Relaxed point defects in Ag2BeSiO4 (Pca21)

Each is one defect in a periodic cell, named by the atoms that it adds and removes. Nearby atoms may have rearranged, and its site needn't be the most stable one. Unless it was free, the lattice is the bulk crystal's, which may come from another functional.

Be in place of one O atom (Ag32Be17O63Si16, charge +2), loosely relaxed in r2SCAN:
128
Lattice="0 -9.8231 0 -10.0413 0 0 0 0 -14.4079" pbc="T T T"
Ag -9.993 -9.69 -14.37
Be -7.43 -7.386 -14.359
Ag -5.045 -4.984 -14.388
Ag -9.976 -4.788 -14.366
Be -7.426 -2.453 -14.363
Be -2.426 -2.386 -14.36
Be -2.429 -7.313 -14.336
O -6.074 -3.038 -13.664
O -1.047 -1.828 -13.667
O -6.081 -7.99 -13.648
O -1.052 -6.734 -13.648
O -8.46 -6.89 -13.182
O -3.437 -2.878 -13.182
O -8.473 -1.996 -13.182
O -3.44 -7.829 -13.147
Ag -7.454 -9.767 -12.58
Si -4.942 -7.538 -12.552
Si -9.951 -7.183 -12.558
Ag -2.439 -4.95 -12.571
Ag -7.446 -4.858 -12.561
Si -4.933 -2.596 -12.57
Si -9.963 -2.281 -12.559
Ag -2.46 -0.051 -12.575
O -0.068 -8.763 -12.196
O -5.123 -5.96 -12.208
O -0.09 -3.855 -12.183
O -5.097 -1.02 -12.214
O -5.164 -8.419 -11.192
O -0.092 -6.311 -11.191
O -5.144 -3.494 -11.227
O -0.152 -1.394 -11.214
Ag -7.433 -7.4 -10.879
Ag -2.416 -7.375 -10.867
Be -4.947 -5.057 -10.872
Ag -7.445 -2.467 -10.895
Ag -2.435 -2.434 -10.885
Be -10.017 -9.66 -10.841
Be -9.955 -4.75 -10.829
Be -4.996 -0.167 -10.836
O -3.443 -5.314 -10.252
O -8.474 -4.462 -10.152
O -8.574 -9.379 -10.095
O -3.551 -0.483 -10.097
O -1.178 -9.178 -9.828
O -6.077 -5.569 -9.794
O -6.206 -0.697 -9.844
O -1.045 -4.263 -9.737
Si -2.432 -4.819 -9.075
Si -2.462 -9.765 -9.011
Ag -9.883 -7.459 -9.049
Ag -4.87 -7.397 -9.02
Si -7.399 -4.989 -9.042
Ag -4.956 -2.457 -9.007
Ag -9.932 -2.369 -9.048
Si -7.476 -0.095 -9.015
O -3.083 -3.602 -8.194
O -6.944 -8.679 -8.084
O -3.076 -8.561 -8.089
O -8.05 -6.203 -8.148
O -2.038 -6.063 -8.087
O -8.11 -1.293 -8.075
O -6.954 -3.764 -8.05
O -1.968 -1.162 -8.025
Ag -0.038 -5.141 -7.533
Ag -4.947 -4.888 -7.382
Ag -5.076 -9.778 -7.283
Be -7.582 -7.471 -7.216
Be -2.622 -7.282 -7.185
Be -7.62 -2.576 -7.197
Be -2.656 -2.385 -7.188
Ag -0.107 -0.141 -7.175
O -8.942 -8.104 -6.522
O -9.016 -3.343 -6.464
O -3.949 -6.734 -6.39
O -3.998 -1.834 -6.418
O -1.532 -7.698 -6.014
O -6.595 -6.96 -5.988
O -1.635 -2.929 -6.009
O -6.659 -2.123 -5.955
Si 0 -7.504 -5.461
Ag -7.534 -9.796 -5.425
Ag -2.613 -9.781 -5.427
Ag -2.636 -4.966 -5.408
Ag -7.188 -4.816 -5.448
Si -0.133 -2.751 -5.443
Si -5.141 -2.319 -5.352
Si -5.102 -7.233 -5.34
Be -9.487 -5.131 -5.287
O -4.93 -8.818 -5.026
O -4.934 -3.905 -5
O -9.876 -1.287 -4.881
O -10.002 -4.026 -4.329
O -9.941 -8.428 -4.094
O -4.948 -6.352 -3.973
O -5.007 -1.44 -3.984
Ag -7.714 -7.314 -3.77
Ag -2.555 -7.418 -3.7
Be -5.103 -9.671 -3.645
Be -5.081 -4.78 -3.607
Ag -7.591 -2.355 -3.563
Ag -2.7 -2.399 -3.62
Be -0.055 -0.203 -3.641
Be -0.204 -4.925 -3.064
O -6.571 -9.291 -2.971
O -6.614 -4.455 -3.016
O -1.517 -0.491 -2.951
O -1.596 -5.44 -2.819
O -3.889 -9.201 -2.654
O -3.936 -4.261 -2.583
O -8.925 -0.625 -2.572
O -8.988 -5.522 -2.467
Si -7.608 -9.809 -1.814
Si -2.598 -9.767 -1.83
Ag -0.073 -7.519 -1.77
Si -7.603 -4.927 -1.796
Ag -5.092 -7.4 -1.73
Si -2.681 -4.861 -1.731
Ag -5.12 -2.441 -1.699
Ag -0.087 -2.35 -1.6
O -8.1 -8.568 -0.872
O -1.987 -8.545 -0.938
O -6.966 -6.133 -0.921
O -8.071 -3.65 -0.888
O -1.956 -3.635 -0.93
O -6.974 -1.184 -0.907
O -3.059 -1.188 -0.872
O -3.138 -6.076 -0.757
Ag -4.95 -0.062 -0.033

Be in place of one Ag atom (Ag31Be17O64Si16, charge +1), loosely relaxed in r2SCAN:
128
Lattice="0 -9.8231 0 -10.0413 0 0 0 0 -14.4079" pbc="T T T"
Be -7.349 -7.419 -14.397
Be -7.404 -2.516 -14.371
Be -2.421 -2.401 -14.37
Be -2.322 -7.361 -14.329
Be -0.866 -9.707 -13.827
O -0.915 -6.742 -13.849
O -5.932 -7.932 -13.723
O -0.996 -1.486 -13.695
O -6.06 -3.132 -13.613
O -8.474 -2.069 -13.2
O -3.319 -7.832 -13.126
O -8.358 -7.019 -13.141
O -3.401 -2.752 -13.121
Ag -7.459 -9.773 -12.745
Si -9.913 -7.257 -12.711
Ag -2.507 -4.954 -12.664
O -0.188 -8.915 -12.583
Si -4.847 -7.507 -12.576
Ag -7.399 -4.902 -12.569
Si -9.974 -2.249 -12.601
Si -4.938 -2.606 -12.536
O -0.285 -3.814 -12.295
Ag -2.844 -0.15 -12.293
O -4.95 -5.918 -12.23
O -5.205 -1.029 -12.207
O -0.14 -6.417 -11.341
O -5.125 -8.392 -11.228
O -5.052 -3.485 -11.17
O -0.118 -1.416 -11.221
Be -0.073 -9.696 -10.9
Ag -7.398 -7.443 -10.898
Be -0.007 -4.802 -10.941
Ag -7.482 -2.455 -10.878
Ag -2.407 -7.22 -10.849
Be -4.944 -5.064 -10.825
Ag -2.438 -2.54 -10.764
Be -5.139 -0.145 -10.82
O -8.566 -4.488 -10.284
O -8.771 -9.243 -10.09
O -1.387 -9.198 -10.103
O -3.562 -5.422 -10.021
O -3.743 -0.559 -10.013
O -6.202 -5.568 -9.903
O -6.397 -0.593 -9.93
O -1.147 -4.36 -9.845
Si -2.538 -9.779 -9.081
Si -7.503 -4.968 -9.118
Ag -0.037 -7.393 -8.969
Si -2.433 -4.888 -8.973
Ag -9.958 -2.526 -8.993
Si -7.635 -0.009 -9.047
Ag -4.984 -7.352 -8.933
Ag -5.017 -2.432 -8.926
O -8.123 -6.152 -8.181
O -7.039 -3.692 -8.184
O -1.928 -1.182 -8.177
O -7.075 -8.625 -8.088
O -3.078 -8.573 -8.133
O -3.03 -3.654 -8.095
O -8.199 -1.232 -8.116
O -1.933 -6.117 -8.007
Ag -5.168 -9.692 -7.259
Be -7.692 -7.396 -7.187
Be -2.641 -7.334 -7.153
Ag -10.038 -4.984 -7.246
Ag -5.149 -4.774 -7.238
Be -7.645 -2.502 -7.193
Be -2.577 -2.361 -7.204
Ag -0.169 -0.061 -7.214
O -9.05 -7.974 -6.451
O -4.013 -6.721 -6.49
O -3.927 -1.736 -6.486
O -8.926 -3.119 -6.384
O -6.632 -6.931 -5.99
O -1.535 -2.798 -6.02
O -6.537 -2.032 -6.041
O -1.637 -7.835 -5.946
Ag -2.517 -4.935 -5.463
Ag -7.581 -9.78 -5.422
Si -5.123 -7.179 -5.371
Si -0.053 -2.597 -5.35
Si -5.04 -2.244 -5.385
Ag -2.57 -0.063 -5.352
Si -0.137 -7.527 -5.344
Ag -7.584 -4.865 -5.349
O -4.914 -8.744 -4.97
O -0.018 -5.937 -5.016
O -4.788 -3.813 -5.006
O -9.847 -1.024 -4.999
O -9.967 -8.399 -3.977
O -4.915 -6.278 -4.03
O -10.012 -3.487 -3.987
O -4.871 -1.36 -4.018
Ag -7.605 -7.444 -3.678
Ag -2.579 -7.299 -3.65
Ag -2.551 -2.54 -3.666
Ag -7.57 -2.393 -3.677
Be -4.984 -9.622 -3.597
Be -0.023 -5.072 -3.636
Be -4.97 -4.718 -3.645
Be -10.003 -0.163 -3.617
O -6.405 -4.338 -2.924
O -1.367 -0.574 -2.861
O -6.389 -9.296 -2.801
O -8.752 -5.519 -2.77
O -1.358 -5.454 -2.769
O -3.672 -9.134 -2.559
O -3.761 -4.329 -2.578
O -8.779 -0.613 -2.635
Si -7.526 -4.923 -1.882
Ag -5.075 -7.313 -1.811
Ag -5.11 -2.454 -1.813
Ag -0.035 -2.492 -1.789
Si -2.46 -0.074 -1.776
Si -7.546 -0.012 -1.759
Ag -9.947 -7.409 -1.749
Si -2.495 -4.931 -1.732
O -3.002 -6.246 -0.866
O -6.959 -6.121 -0.928
O -8.039 -3.685 -0.928
O -3.086 -1.332 -0.949
O -8.06 -8.629 -0.791
O -6.938 -1.232 -0.849
O -1.926 -3.747 -0.736
O -1.705 -8.964 -0.571
Ag -4.946 -4.981 -0.097
Ag -4.92 -0.07 -0.096
Ag -9.815 -4.793 -0.037

Be in place of one Si atom (Ag32Be17O64Si15, charge -2), loosely relaxed in r2SCAN:
128
Lattice="0 -9.8231 0 -10.0413 0 0 0 0 -14.4079" pbc="T T T"
Be -7.442 -7.432 -14.388
Be -2.391 -7.307 -14.398
Be -7.402 -2.489 -14.406
Be -2.397 -2.39 -14.379
O -1.026 -6.727 -13.662
O -6.045 -7.92 -13.637
O -6.081 -3.117 -13.584
O -1.048 -1.802 -13.614
O -3.4 -7.809 -13.193
O -3.424 -2.922 -13.213
O -8.451 -2.079 -13.151
O -8.439 -6.899 -13.147
Ag -7.48 -9.771 -12.825
Ag -2.427 -0.041 -12.674
Si -4.884 -7.512 -12.572
Si -9.945 -7.206 -12.566
Ag -2.457 -4.984 -12.605
Ag -7.449 -4.854 -12.625
Si -4.899 -2.618 -12.564
Si -9.953 -2.298 -12.54
O -0.08 -8.785 -12.22
O -5.016 -5.928 -12.212
O -0.139 -3.874 -12.202
O -5.05 -1.032 -12.234
O -5.071 -8.395 -11.208
O -0.112 -6.33 -11.2
O -5.033 -3.476 -11.176
O -0.071 -1.413 -11.178
Be -9.988 -9.654 -10.85
Ag -7.395 -7.415 -10.932
Ag -2.406 -7.386 -10.872
Ag -2.417 -2.453 -10.87
Ag -7.41 -2.44 -10.901
Be -4.96 -0.155 -10.869
Be -4.936 -5.06 -10.843
Be -10.002 -4.759 -10.846
O -8.542 -4.426 -10.158
O -8.559 -9.299 -10.112
O -3.507 -5.429 -10.116
O -3.53 -0.508 -10.12
O -6.166 -5.542 -9.862
O -6.187 -0.621 -9.868
O -1.159 -9.184 -9.836
O -1.141 -4.267 -9.818
Si -7.462 -4.961 -9.053
Si -2.448 -9.781 -9.027
Si -2.433 -4.874 -9.022
Si -7.466 -0.034 -9.036
Ag -9.952 -7.379 -8.948
Ag -4.97 -7.366 -8.949
Ag -9.959 -2.46 -8.945
Ag -4.973 -2.425 -8.927
O -6.975 -8.631 -8.065
O -3.087 -8.569 -8.139
O -8.076 -6.171 -8.141
O -1.937 -6.107 -8.071
O -6.995 -3.718 -8.092
O -3.078 -3.666 -8.137
O -8.089 -1.253 -8.141
O -1.951 -1.192 -8.073
Ag -5.101 -9.721 -7.194
Be -2.605 -7.318 -7.184
Ag -0.005 -4.999 -7.248
Ag -5.096 -4.812 -7.241
Be -7.622 -2.501 -7.16
Be -2.604 -2.41 -7.184
Ag -0.015 -0.083 -7.231
Be -7.611 -7.42 -7.139
O -3.942 -6.704 -6.454
O -3.955 -1.831 -6.475
O -8.962 -7.988 -6.411
O -8.962 -3.082 -6.412
O -1.561 -7.829 -6.055
O -6.556 -6.891 -6.012
O -1.563 -2.935 -6.043
O -6.566 -2.005 -6.039
Si -0.103 -7.539 -5.367
Si -5.082 -7.177 -5.359
Ag -2.567 -4.967 -5.362
Si -0.099 -2.627 -5.361
Si -5.098 -2.28 -5.38
Ag -7.622 -4.892 -5.271
Ag -2.581 -0.036 -5.321
Ag -7.638 -0.031 -5.122
O -4.855 -8.749 -5.012
O -9.998 -5.952 -5.02
O -4.908 -3.856 -5.013
O -10.025 -1.042 -5.018
O -0.015 -8.408 -4.001
O -4.872 -6.287 -4.009
O -10.022 -3.52 -4.01
O -4.882 -1.39 -4.039
Ag -2.598 -2.47 -3.653
Be -5.135 -9.647 -3.638
Ag -2.58 -7.417 -3.606
Be -0.093 -5.085 -3.64
Be -5.062 -4.73 -3.646
Be -0.08 -0.17 -3.6
Ag -7.68 -7.486 -3.46
Ag -7.616 -2.312 -3.393
O -6.587 -9.374 -3.039
O -6.556 -4.432 -2.996
O -1.608 -0.458 -2.982
O -1.543 -5.412 -2.934
O -3.953 -9.189 -2.558
O -8.917 -5.548 -2.645
O -3.899 -4.233 -2.58
O -8.981 -0.627 -2.588
Si -7.616 -4.953 -1.857
Si -2.62 -9.761 -1.805
Ag -5.231 -7.423 -1.816
Si -2.587 -4.851 -1.81
Ag -5.172 -2.408 -1.79
Ag -0.083 -2.405 -1.787
Be -7.626 -0.053 -1.838
Ag -9.97 -7.507 -1.686
O -1.97 -8.535 -0.953
O -6.977 -6.138 -0.934
O -8.068 -3.738 -0.864
O -1.913 -3.633 -0.945
O -6.979 -1.286 -0.938
O -8.053 -8.621 -0.822
O -3.061 -6.062 -0.822
O -3.035 -1.172 -0.82
Ag -5.16 -0.087 -0.167
Ag -9.84 -0.037 -0.155
Ag -5.013 -5.003 -0.088
Ag -9.973 -4.81 -0.053

Be in place of one Si atom (Ag32Be17O64Si15, charge -1, atomic moments summing to 0.9 μB), loosely relaxed in r2SCAN:
128
Lattice="0 -9.8231 0 -10.0413 0 0 0 0 -14.4079" pbc="T T T"
Be -7.456 -7.433 -14.377
Be -2.4 -7.312 -14.403
Be -7.393 -2.495 -14.398
Be -2.391 -2.383 -14.386
O -1.038 -6.73 -13.671
O -1 -1.77 -13.676
O -6.067 -7.943 -13.637
O -6.063 -3.114 -13.593
O -3.418 -7.822 -13.215
O -8.449 -6.893 -13.166
O -3.399 -2.906 -13.207
O -8.437 -2.053 -13.16
Ag -7.412 -9.794 -12.714
Si -4.896 -7.522 -12.577
Si -9.951 -7.202 -12.579
Ag -2.464 -4.99 -12.601
Ag -7.434 -4.857 -12.599
Si -4.884 -2.623 -12.562
Si -9.94 -2.293 -12.558
Ag -2.463 -0.054 -12.631
O -0.068 -8.797 -12.266
O -5.028 -5.938 -12.215
O -0.133 -3.865 -12.219
O -5.044 -1.037 -12.23
O -5.081 -8.405 -11.214
O -0.121 -6.337 -11.21
O -5.032 -3.486 -11.182
O -0.085 -1.409 -11.204
Be -9.99 -9.655 -10.869
Ag -7.404 -7.402 -10.913
Ag -2.42 -7.377 -10.872
Be -10.002 -4.762 -10.856
Ag -7.403 -2.461 -10.878
Ag -2.409 -2.457 -10.858
Be -4.961 -0.161 -10.859
Be -4.936 -5.067 -10.84
O -8.537 -4.441 -10.171
O -8.559 -9.306 -10.133
O -3.505 -5.421 -10.111
O -3.53 -0.511 -10.117
O -1.164 -9.177 -9.864
O -6.163 -5.55 -9.855
O -6.191 -0.632 -9.867
O -1.136 -4.267 -9.823
Si -7.464 -4.969 -9.052
Si -2.443 -9.775 -9.033
Ag -9.959 -7.381 -8.954
Ag -4.962 -7.368 -8.95
Si -2.427 -4.868 -9.016
Ag -9.953 -2.463 -8.962
Si -7.475 -0.04 -9.041
Ag -4.961 -2.435 -8.932
O -6.983 -8.64 -8.067
O -3.078 -8.562 -8.142
O -8.084 -6.179 -8.143
O -1.935 -6.1 -8.059
O -6.999 -3.722 -8.093
O -3.062 -3.656 -8.126
O -8.105 -1.257 -8.148
O -1.943 -1.179 -8.069
Ag -5.097 -9.721 -7.218
Be -2.603 -7.315 -7.178
Ag -0.008 -4.994 -7.247
Ag -5.09 -4.815 -7.248
Be -7.627 -2.501 -7.168
Be -2.598 -2.396 -7.173
Ag -0.03 -0.075 -7.234
Be -7.619 -7.427 -7.145
O -3.953 -1.814 -6.456
O -8.961 -8.003 -6.399
O -3.945 -6.712 -6.442
O -8.961 -3.088 -6.409
O -1.564 -7.828 -6.036
O -6.571 -6.896 -6.006
O -1.562 -2.901 -6.005
O -6.577 -1.995 -6.04
Si -0.099 -7.535 -5.36
Si -5.094 -7.179 -5.358
Ag -2.566 -4.962 -5.383
Si -5.11 -2.281 -5.382
Ag -7.614 -4.883 -5.303
Si -0.082 -2.623 -5.348
Ag -2.6 -0.021 -5.343
Ag -7.626 -0.029 -5.126
O -4.892 -8.755 -5.004
O -9.989 -5.949 -5.014
O -4.919 -3.858 -5.017
O -9.972 -1.038 -4.999
O -10.039 -8.408 -3.99
O -4.895 -6.296 -3.999
O -9.983 -3.5 -3.983
O -4.927 -1.395 -4.029
Ag -2.629 -2.467 -3.691
Be -5.14 -9.654 -3.638
Ag -2.593 -7.397 -3.629
Be -0.083 -5.076 -3.638
Be -5.07 -4.732 -3.649
Be -0.093 -0.159 -3.613
Ag -7.67 -7.441 -3.503
Ag -7.613 -2.319 -3.374
O -6.62 -9.37 -3.021
O -6.562 -4.426 -2.991
O -1.59 -0.476 -2.968
O -1.538 -5.401 -2.944
O -3.951 -9.189 -2.57
O -8.918 -5.552 -2.633
O -3.899 -4.229 -2.589
O -8.981 -0.646 -2.563
Si -2.618 -9.762 -1.807
Ag -5.215 -7.445 -1.801
Si -7.614 -4.958 -1.85
Si -2.588 -4.849 -1.821
Ag -5.161 -2.427 -1.777
Ag -0.122 -2.378 -1.777
Be -7.614 -0.058 -1.806
Ag -10.013 -7.462 -1.711
O -1.95 -8.546 -0.956
O -6.973 -6.165 -0.952
O -1.907 -3.633 -0.951
O -8.069 -3.739 -0.861
O -6.974 -1.29 -0.942
O -8.1 -8.632 -0.828
O -3.066 -6.069 -0.843
O -3.037 -1.171 -0.826
Ag -9.776 -9.82 -0.096
Ag -5.007 -5.008 -0.082
Ag -9.972 -4.818 -0.055
Ag -5.146 -0.109 -0.145

Si in place of one O atom (Ag32Be16O63Si17, charge +2), loosely relaxed in r2SCAN:
128
Lattice="0 -9.8231 0 -10.0413 0 0 0 0 -14.4079" pbc="T T T"
Ag -9.983 -9.699 -14.371
Ag -10.018 -4.83 -14.391
Be -2.463 -2.42 -14.363
Be -2.509 -7.286 -14.3
Be -7.441 -2.474 -14.299
O -6.1 -7.926 -13.732
O -1.128 -6.663 -13.655
O -1.04 -1.882 -13.736
O -6.111 -3.082 -13.57
O -8.549 -7.027 -13.251
O -3.447 -2.97 -13.212
O -8.486 -1.953 -13.153
O -3.503 -7.747 -13.097
Si -5.027 -7.502 -12.556
Si -10.035 -7.206 -12.585
Ag -7.509 -4.955 -12.556
Si -9.991 -2.286 -12.575
Ag -2.562 -0.09 -12.604
Ag -7.485 -9.726 -12.544
Ag -2.43 -4.922 -12.476
Si -4.903 -2.635 -12.54
O -0.31 -8.762 -12.218
O -5.26 -5.939 -12.152
O -0.041 -3.867 -12.211
O -4.975 -1.041 -12.214
O -0.267 -1.389 -11.253
O -5.284 -8.425 -11.231
O -0.069 -6.331 -11.216
O -5.04 -3.487 -11.158
Be -0.076 -9.655 -10.868
Ag -2.435 -7.463 -10.877
Be -9.945 -4.766 -10.851
Ag -7.473 -2.517 -10.908
Ag -7.494 -7.295 -10.832
Be -4.948 -5.06 -10.808
Ag -2.514 -2.386 -10.779
Be -5.027 -0.164 -10.84
O -8.625 -9.347 -10.255
O -3.431 -5.428 -10.222
O -8.451 -4.51 -10.201
O -6.295 -0.7 -9.956
O -3.628 -0.397 -9.993
O -1.05 -4.288 -9.812
O -1.181 -9.189 -9.743
O -6.036 -5.487 -9.657
Ag -4.779 -7.448 -9.062
Si -2.378 -4.88 -9.09
Ag -0.049 -2.339 -9.061
Si -7.547 -0.045 -9.142
Ag -9.873 -7.409 -9.007
Si -7.436 -4.961 -9.006
Si -2.487 -9.746 -8.929
Ag -5.152 -2.491 -8.942
O -7.021 -8.636 -8.213
O -3.071 -3.657 -8.249
O -8.194 -1.194 -8.172
O -8.068 -6.203 -8.125
O -1.932 -6.072 -8.061
O -3.03 -8.534 -7.96
O -7.13 -3.711 -7.997
O -2.035 -1.164 -7.963
Ag -4.79 -4.974 -7.473
Ag -5.18 -9.728 -7.331
Ag -10.004 -5.112 -7.252
Be -7.344 -7.384 -7.237
Be -7.826 -2.482 -7.228
Be -2.784 -2.397 -7.246
Ag -9.975 -0.011 -7.208
Be -2.327 -7.337 -7.121
O -9.327 -2.964 -6.667
O -5.919 -6.854 -6.587
O -4.219 -1.896 -6.645
O -0.95 -7.857 -6.369
O -8.359 -7.856 -5.957
O -6.794 -2.055 -5.972
O -3.337 -6.908 -5.878
O -1.898 -2.874 -5.937
Ag -7.111 -4.804 -5.711
Ag -2.654 -4.88 -5.493
Si -0.353 -2.648 -5.506
Ag -7.545 -0.025 -5.506
Ag -2.604 -0.002 -5.525
Si -4.872 -7.241 -5.383
Si -5.245 -2.321 -5.45
Si -9.832 -7.53 -5.266
O -5.066 -3.906 -5.088
O -4.952 -8.828 -5.042
O -0.168 -1.189 -4.878
Si -9.034 -5.316 -4.63
O -0.133 -3.936 -4.37
O -4.966 -1.457 -4.095
O -5.168 -6.353 -4.038
O -0.006 -8.471 -3.943
Be -5.026 -9.711 -3.676
Ag -2.361 -7.543 -3.709
Ag -7.329 -7.39 -3.703
Be -5.131 -4.761 -3.672
Ag -7.688 -2.5 -3.742
Ag -2.756 -2.274 -3.606
Be -0.07 -0.254 -3.562
Be -0.383 -4.608 -2.92
O -6.4 -9.349 -2.84
O -3.732 -9.263 -2.761
O -8.948 -5.26 -2.825
O -6.46 -4.299 -2.791
O -3.855 -4.333 -2.774
O -8.777 -0.736 -2.741
O -1.513 -5.544 -2.642
O -1.363 -0.614 -2.623
Ag -5.003 -7.435 -1.756
Si -7.597 -4.873 -1.813
Si -2.734 -4.897 -1.751
Si -7.558 -0.102 -1.846
Si -2.578 -9.794 -1.73
Ag -0.036 -7.441 -1.706
Ag -5.057 -2.465 -1.734
Ag -0.044 -2.393 -1.573
O -7.188 -6.239 -1.079
O -2.036 -3.635 -0.986
O -8.139 -8.695 -0.927
O -6.978 -1.292 -0.897
O -2.054 -8.531 -0.847
O -3.27 -6.073 -0.763
O -8.164 -3.717 -0.809
O -3.162 -1.172 -0.775
Be -7.513 -7.457 -0.027
Ag -5.147 -4.993 -0.001
Ag -5.055 -0.049 -0.012

Si in place of one O atom (Ag32Be16O63Si17, charge +4), loosely relaxed in r2SCAN:
128
Lattice="0 -9.8231 0 -10.0413 0 0 0 0 -14.4079" pbc="T T T"
Ag -4.856 -9.759 -14.376
Ag -9.963 -9.676 -14.379
Be -7.411 -7.363 -14.396
Be -2.377 -7.305 -14.387
Ag -0.017 -4.723 -14.334
Be -7.426 -2.521 -14.227
O -5.92 -7.735 -13.809
O -0.952 -6.741 -13.803
O -1.083 -1.864 -13.72
O -6.147 -3.207 -13.469
O -3.478 -3.044 -13.314
O -3.35 -7.668 -13.113
O -8.409 -6.969 -13.149
O -8.508 -2.005 -13.122
Ag -7.407 -9.761 -12.608
Si -4.882 -7.43 -12.571
Si -9.95 -7.2 -12.62
Ag -2.467 -4.982 -12.576
Si -4.881 -2.682 -12.559
Si -10.028 -2.277 -12.564
Ag -2.481 -0.074 -12.561
Ag -7.437 -4.953 -12.529
O -4.997 -1.079 -12.331
O -0.181 -8.753 -12.237
O -0.176 -3.838 -12.151
O -5.053 -5.9 -12.039
O -5.213 -8.449 -11.334
O -0.194 -6.294 -11.301
O -0.263 -1.37 -11.245
O -4.912 -3.449 -11.102
Be -4.97 -0.198 -10.977
Be -0.017 -9.655 -10.912
Ag -7.384 -7.349 -10.896
Ag -2.435 -7.311 -10.868
Ag -7.439 -2.588 -10.91
Be -10.013 -4.771 -10.833
Ag -2.47 -2.605 -10.766
Be -4.875 -5.023 -10.669
O -8.565 -9.385 -10.255
O -8.494 -4.569 -10.213
O -3.544 -0.448 -10.22
O -6.191 -0.742 -10.047
O -3.453 -5.405 -9.861
O -1.169 -9.19 -9.795
O -1.039 -4.356 -9.673
O -6.067 -5.388 -9.558
Ag -9.897 -7.327 -9.238
Ag -9.966 -2.418 -9.16
Si -7.421 -0.094 -9.224
Si -2.51 -9.803 -9.065
Ag -4.86 -7.445 -9.139
Si -7.552 -5.04 -8.97
Ag -4.957 -2.513 -9.01
Si -2.271 -4.957 -8.815
O -6.903 -8.7 -8.267
O -8.022 -1.272 -8.252
O -8.148 -6.366 -8.193
O -3.108 -8.608 -8.104
O -2.105 -1.247 -8.114
Ag -9.951 -9.765 -7.869
O -1.78 -6.27 -7.933
O -7.439 -3.886 -7.814
O -2.788 -3.857 -7.72
Ag -4.941 -4.957 -7.451
Ag -5.09 -9.743 -7.366
Be -7.537 -2.423 -7.35
Be -7.451 -7.548 -7.311
Be -2.827 -2.344 -7.19
Be -2.5 -7.486 -7.116
O -4.386 -2.026 -6.781
Ag -10.034 -6.014 -6.632
O -9.627 -2.733 -6.602
O -6.279 -6.937 -6.375
O -8.679 -8.242 -6.217
O -1.28 -8.188 -6.109
O -3.608 -6.899 -6.081
O -6.879 -2.176 -5.945
Si -9.25 -4.072 -5.726
O -2.081 -2.224 -5.664
Si -5.308 -2.428 -5.482
Ag -2.939 -9.767 -5.432
Si -9.984 -8.675 -5.361
Si -5.027 -7.259 -5.366
Ag -7.327 -5.223 -5.393
Ag -2.655 -4.834 -5.424
Si -0.54 -2.037 -5.42
Ag -7.194 -9.773 -5.325
O -5.075 -3.994 -5.091
O -10.007 -0.57 -5.134
O -5.068 -8.838 -4.975
O -0.026 -3.333 -4.373
O -5.026 -1.49 -4.173
O -5.235 -6.384 -4.006
O -9.903 -8.336 -3.765
Ag -2.423 -7.405 -3.674
Be -5.242 -4.8 -3.65
Be -4.986 -9.749 -3.615
Ag -7.52 -2.345 -3.521
Ag -7.535 -7.416 -3.444
Ag -2.925 -2.365 -3.419
O -1.744 -5.174 -3.174
Be -0.345 -4.578 -3.243
Be -9.948 -9.799 -3.099
O -6.745 -4.42 -3.085
O -3.566 -9.346 -2.909
O -6.225 -9.336 -2.655
O -9.182 -5.227 -2.644
O -4.149 -4.341 -2.556
O -8.621 -0.604 -2.634
O -1.203 -0.639 -2.61
Si -7.761 -4.863 -1.875
Si -2.747 -4.835 -1.878
Ag -4.877 -7.434 -1.767
Si -2.488 -0.02 -1.788
Si -7.404 -0.047 -1.666
Ag -0.01 -7.201 -1.61
Ag -5.185 -2.525 -1.61
Ag -9.966 -2.364 -1.461
O -7.2 -6.173 -1.115
O -2.014 -3.62 -1.09
O -1.982 -8.591 -0.897
O -3.037 -6.131 -0.948
O -3.142 -1.212 -0.883
O -8.03 -8.66 -0.777
O -8.091 -3.642 -0.841
O -6.873 -1.269 -0.734
Ag -5.155 -5.106 -0.077
Be -2.462 -2.443 -0.007
